Relaxed structures from a DFT study of Si substituting for Ni at the coincidence interface of Si-terminated NiSi2(111) with Si-terminated 3C-SiC(111)

They can include metastable forms and reference structures, such as a clean host or a free molecule. Learned potentials proposed many of the starting structures, and made any amorphous part.

A slab (C52Ni35Si125, net moment 12.8 μB), relaxed in r2SCAN with the first 53 atoms held:
212
Lattice="11.424 0 0 -5.712 9.8935 0 0 0 33.66" pbc="T T F"
Si -5.708 9.89 13.763
Si 3.042 0.821 14.028
Si 6.178 1.5 14.024
Si 9.194 2.215 14.028
Si 0.776 2.957 14.002
Si 3.931 3.791 14.024
Si 7.038 4.592 14.024
Si 4.911 6.846 14.028
Si -3.531 7.741 14.002
Si 2.766 9.078 14.002
Si -1.379 5.365 14.056
Si 1.758 6.009 14.056
Si -0.368 8.403 14.056
C 9.785 0.465 14.499
C 1.231 1.185 14.499
C 6.131 8.232 14.499
C -1.005 3.548 14.603
C 2.133 4.172 14.607
C -3.157 5.958 14.607
C 0.004 6.592 14.64
C 3.144 7.24 14.603
C -2.128 8.987 14.603
C 1.035 9.646 14.607
C 4.431 2.074 14.676
C 7.415 2.792 14.676
C 5.301 5.017 14.676
Si 5.716 3.294 16.214
Si -5.708 9.89 16.165
Si -1.512 3.404 16.433
Si 1.989 3.573 16.428
Si -3.604 6.382 16.428
Si 3.522 6.873 16.433
Si -1.999 9.499 16.433
Si 1.626 9.821 16.428
Si 0.004 6.592 16.542
Ni 3.898 2.085 16.847
Ni 7.672 2.324 16.847
Ni 5.577 5.473 16.847
Ni 0.246 2.234 17.307
Ni -3.891 8.561 17.307
Ni 3.656 8.981 17.307
Ni -1.802 5.4 17.468
Ni 1.938 5.625 17.468
Ni -0.126 8.751 17.468
Si 2.005 0.93 17.752
Si 5.745 1.109 17.826
Si 9.618 1.262 17.752
Si 3.809 4.361 17.826
Si 7.593 4.412 17.826
Si 5.524 7.69 17.752
Si 0.129 4.414 18.026
Si -1.945 7.572 18.026
Si 1.827 7.79 18.026
Si 3.086 0.76 6.504
Si 6.155 1.518 6.52
Si 9.225 2.284 6.504
Si 0.881 3.048 6.499
Si 3.958 3.802 6.52
Si 7.034 4.563 6.52
Si -1.316 5.331 6.501
Si 1.756 6.08 6.501
Si 4.837 6.839 6.504
Si -3.504 7.605 6.499
Si -0.428 8.366 6.501
Si 2.635 9.124 6.499
Si -5.708 9.89 6.496
C 9.666 0.502 7.077
C 1.322 1.27 7.077
C 4.398 2.027 7.109
C 7.473 2.787 7.109
C -0.879 3.556 7.082
C 2.198 4.31 7.102
C 5.277 5.069 7.109
C -3.069 5.833 7.102
C 0.004 6.592 7.097
C 3.075 7.346 7.082
C 6.159 8.112 7.077
C -2.184 8.875 7.082
C 0.883 9.633 7.102
Si 9.665 0.497 8.979
Si 1.319 1.273 8.979
Si 4.396 2.027 9.013
Si 7.474 2.785 9.013
Si -0.882 3.557 8.986
Si 2.194 4.313 9.007
Si 5.279 5.071 9.013
Si -3.065 5.835 9.006
Si 0.004 6.592 9.003
Si 3.075 7.342 8.986
Si 6.164 8.113 8.979
Si -2.181 8.877 8.985
Si 0.883 9.628 9.006
C 4.84 0.249 9.614
C 7.911 1 9.609
C -0.451 1.783 9.562
C 2.631 2.541 9.609
C 5.716 3.294 9.624
C 8.791 4.059 9.614
C 0.433 4.82 9.614
C 3.516 5.576 9.614
C 6.605 6.343 9.609
C -1.746 7.107 9.614
C 1.325 7.85 9.614
C 4.396 8.602 9.562
C -3.933 9.391 9.562
Si -0.465 1.776 11.446
Si 4.409 8.594 11.446
Si -3.933 9.406 11.446
Si 4.838 0.255 11.517
Si 7.914 0.987 11.508
Si 2.618 2.544 11.508
Si 5.716 3.294 11.523
Si 8.787 4.054 11.517
Si 0.421 4.815 11.52
Si 3.522 5.575 11.517
Si 6.615 6.352 11.508
Si -1.744 7.12 11.52
Si 1.334 7.842 11.52
C -5.708 9.89 11.931
C 3.083 0.79 12.11
C 6.154 1.512 12.127
C 9.202 2.266 12.11
C 0.831 3.031 12.098
C 3.953 3.806 12.127
C 7.04 4.565 12.127
C -1.336 5.341 12.144
C 1.758 6.057 12.144
C 4.864 6.827 12.11
C -3.494 7.656 12.098
C -0.41 8.378 12.144
C 2.674 9.089 12.098
Si 3.835 2.167 19.266
Si 7.636 2.228 19.266
Si 5.685 5.485 19.267
Si 0.053 2.203 19.525
Si -3.817 8.74 19.526
Si 3.783 8.826 19.529
Si -1.871 5.467 19.666
Si 1.916 5.526 19.665
Si -0.029 8.778 19.665
Ni 1.983 1.075 20.189
Ni 5.746 1.158 20.181
Ni 9.501 1.175 20.197
Ni 3.851 4.336 20.183
Ni 7.553 4.386 20.194
Ni 5.666 7.629 20.197
Ni 0.038 4.367 20.401
Ni -1.934 7.675 20.402
Ni 1.909 7.728 20.4
Si 5.713 9.888 20.916
Si 3.845 0.017 21.033
Si 7.628 0.057 21.027
Si 1.959 3.254 21.031
Si 9.494 3.317 21.041
Si 3.808 6.555 21.031
Si 7.566 6.568 21.038
Si 5.711 3.293 21.051
Si 0.003 6.59 21.112
Si 1.946 1.099 22.542
Si 5.728 1.137 22.544
Si 9.507 1.123 22.549
Si 3.844 4.365 22.544
Si 7.583 4.383 22.56
Si 5.704 7.66 22.55
Si 0.02 4.382 22.683
Si -1.909 7.696 22.683
Si 1.916 7.705 22.68
Ni 5.712 9.886 23.231
Ni 3.817 6.564 23.349
Ni 3.841 0.028 23.354
Ni 7.621 0.029 23.352
Ni 1.951 3.278 23.358
Ni 5.71 3.292 23.404
Ni 9.499 3.309 23.369
Ni 0.008 6.593 23.419
Ni 7.599 6.574 23.373
Si 0.01 2.184 24.096
Si -3.808 8.806 24.096
Si 3.821 8.794 24.097
Si 7.615 2.205 24.179
Si -1.913 5.498 24.172
Si 1.919 5.477 24.161
Si 5.708 5.487 24.18
Si 0.014 8.81 24.16
Si 3.822 2.196 24.295
Si 7.621 0.013 25.738
Si 3.828 0.109 25.72
Si 2.012 3.249 25.721
Si 5.641 3.252 25.746
Si 9.511 3.294 25.745
Si 3.82 6.584 25.738
Si 7.607 6.583 25.746
Si -5.707 9.89 25.665
Si 0.013 6.599 25.776
Ni 0.04 2.186 26.374
Ni 1.937 5.464 26.444
Ni -3.792 8.829 26.374
Ni -0.002 8.832 26.441
Ni 3.822 8.796 26.366
Ni 7.59 2.194 26.471
Ni -1.902 5.495 26.455
Ni 5.695 5.468 26.47
Si 9.54 1.092 27.128
Si 2.068 1.187 27.144
Si 0.016 4.375 27.112
Si -1.908 7.716 27.112
Si 1.924 7.698 27.14
Si 5.721 7.707 27.129
Si 5.554 1.194 27.191
Si 3.814 4.198 27.188
Si 7.611 4.392 27.159
Si 3.793 2.18 28.537
